Relaxed structures: Pm-3m BaSnO3(100) on I4/mmm Ba3In2O6(001)

1 cell of BaSnO3(100) on 1 of Ba3In2O6(001), with [001] along [010]; the film is strained by +1.7% and +1.7% in the plane and −0.7% along its normal. The learned potential PET-MAD placed the film on the substrate, for up to three pairs of terminations. DFT then relaxed up to 6 Å on each side of the interface, with the rest of the substrate held and the rest of the film rigid, and the same atoms of each slab alone.

The interface (14 Ba, 6 In, 33 O and 5 Sn atoms), relaxed in r2SCAN+rVV10:
58
Lattice="4.1927 0 0 0 4.1927 0 0 0 64" pbc="T T F"
O 2.092 2.101 6.786
Ba 0.002 4.19 7.107
In 2.096 2.098 8.845
O 2.096 0.001 9.246
O 4.192 2.096 9.243
Ba 4.192 4.191 11.054
O 2.096 0 12.868
O 0 2.096 12.868
In 2.096 2.096 13.262
Ba 0 0 15.006
O 2.096 2.096 15.344
O 0 0 17.552
Ba 2.096 2.096 17.89
In 0 0 19.634
O 2.096 0 20.028
O 0 2.096 20.028
Ba 2.096 2.096 21.834
O 2.096 0 23.64
O 0 2.096 23.64
In 0 0 24.034
Ba 2.096 2.096 25.779
O 0 0 26.116
O 2.096 2.096 28.324
Ba 0 0 28.662
In 2.096 2.096 30.407
O 2.096 0 30.801
O 0 2.096 30.801
Ba 0.001 0 32.61
O 2.098 0.001 34.407
O 0.002 2.097 34.407
In 2.098 2.097 34.732
Ba 0.001 0.002 36.734
O 2.099 2.098 36.799
O 2.1 0.002 38.8
O 0.003 2.098 38.799
Sn 2.099 2.098 38.819
Ba 0.002 0.002 40.847
O 2.1 2.099 40.854
O 2.1 0.002 42.891
O 0.003 2.099 42.891
Sn 2.1 2.099 42.894
Ba 0.003 0.003 44.931
O 2.1 2.099 44.931
O 2.1 0.003 46.977
O 0.003 2.099 46.977
Sn 2.1 2.099 46.977
Ba 0.003 0.003 49.023
O 2.1 2.099 49.023
O 2.1 0.003 51.07
O 0.003 2.099 51.07
Sn 2.1 2.099 51.07
Ba 0 0 53.08
O 2.099 2.1 53.115
O 2.1 0.002 55.143
O 0.004 2.098 55.143
Sn 2.099 2.097 55.166
Ba 0.005 0.002 57.036
O 2.096 2.098 57.188

The strained slab of Pm-3m BaSnO3(100) alone (5 Ba, 15 O and 5 Sn atoms), relaxed in r2SCAN+rVV10:
25
Lattice="4.1927 0 0 0 4.1927 0 0 0 32" pbc="T T F"
O 2.102 0.005 6.839
O 0.005 2.101 6.839
Sn 2.102 2.101 6.835
Ba 0.005 0.005 8.793
O 2.101 2.101 8.838
O 2.102 0.005 10.875
O 0.005 2.101 10.875
Sn 2.102 2.102 10.882
Ba 0.005 0.006 12.916
O 2.101 2.102 12.916
O 2.101 0.006 14.963
O 0.005 2.102 14.963
Sn 2.101 2.102 14.963
Ba 0.005 0.006 17.009
O 2.101 2.102 17.009
O 2.101 0.006 19.056
O 0.005 2.102 19.056
Sn 2.101 2.102 19.056
Ba 0.002 0.002 21.066
O 2.1 2.103 21.101
O 2.102 0.004 23.129
O 0.005 2.1 23.129
Sn 2.1 2.1 23.152
Ba 0.006 0.004 25.022
O 2.098 2.1 25.174

The interface (14 Ba, 6 In, 33 O and 5 Sn atoms), relaxed in r2SCAN+rVV10:
58
Lattice="4.1927 0 0 0 4.1927 0 0 0 64" pbc="T T F"
O 2.092 2.101 6.6
Ba 0.002 4.19 6.921
In 2.096 2.098 8.659
O 2.096 0.001 9.059
O 4.192 2.096 9.057
Ba 4.192 4.191 10.868
O 2.096 0 12.681
O 0 2.096 12.681
In 2.096 2.096 13.075
Ba 0 0 14.82
O 2.096 2.096 15.158
O 0 0 17.366
Ba 2.096 2.096 17.703
In 0 0 19.448
O 2.096 0 19.842
O 0 2.096 19.842
Ba 2.096 2.096 21.648
O 2.096 0 23.454
O 0 2.096 23.454
In 0 0 23.848
Ba 2.096 2.096 25.592
O 0 0 25.93
O 2.096 2.096 28.138
Ba 0 0 28.476
In 2.096 2.096 30.22
O 2.096 0 30.614
O 0 2.096 30.614
Ba 0 4.192 32.419
O 2.096 0 34.226
O 0.001 2.096 34.226
In 2.097 2.096 34.602
Ba 0 4.19 36.389
O 2.097 2.099 36.67
O 0.003 0 39.019
Ba 2.097 2.096 39.224
O 0.003 2.096 41.111
Sn 0.002 4.192 41.071
O 2.099 4.192 41.111
O 0.003 0 43.126
Ba 2.098 2.096 43.15
Sn 0.003 0 45.164
O 2.099 0 45.164
O 0.003 2.096 45.164
O 0.003 0 47.211
Ba 2.099 2.096 47.211
Sn 0.003 0 49.257
O 2.099 0 49.257
O 0.003 2.096 49.257
O 0.003 0 51.304
Ba 2.099 2.096 51.304
O 0.006 2.096 53.343
Sn 0.003 4.192 53.34
O 2.1 4.191 53.344
Ba 2.097 2.093 55.438
O 0.002 4.192 55.381
O 0.006 2.094 57.389
Sn 0.001 4.191 57.389
O 2.097 4.19 57.388

The strained slab of Pm-3m BaSnO3(100) alone (5 Ba, 15 O and 5 Sn atoms), relaxed in r2SCAN+rVV10:
25
Lattice="4.1927 0 0 0 4.1927 0 0 0 32" pbc="T T F"
O 0.003 0 6.831
Ba 2.1 2.096 6.991
Sn 0.004 0 8.849
O 2.1 0 8.883
O 0.004 2.096 8.883
O 0.004 0.001 10.909
Ba 2.1 2.097 10.935
Sn 0.004 0.001 12.947
O 2.1 0.001 12.947
O 0.004 2.097 12.947
O 0.004 0.001 14.994
Ba 2.1 2.097 14.994
Sn 0.004 0.001 17.04
O 2.1 0.001 17.04
O 0.004 2.097 17.04
O 0.004 0.001 19.087
Ba 2.1 2.097 19.087
Sn 0.005 0 21.123
O 2.101 0 21.127
O 0.007 2.097 21.126
O 0.004 0 23.164
Ba 2.099 2.094 23.221
O 0.007 2.095 25.172
Sn 0.002 4.192 25.172
O 2.099 4.191 25.171
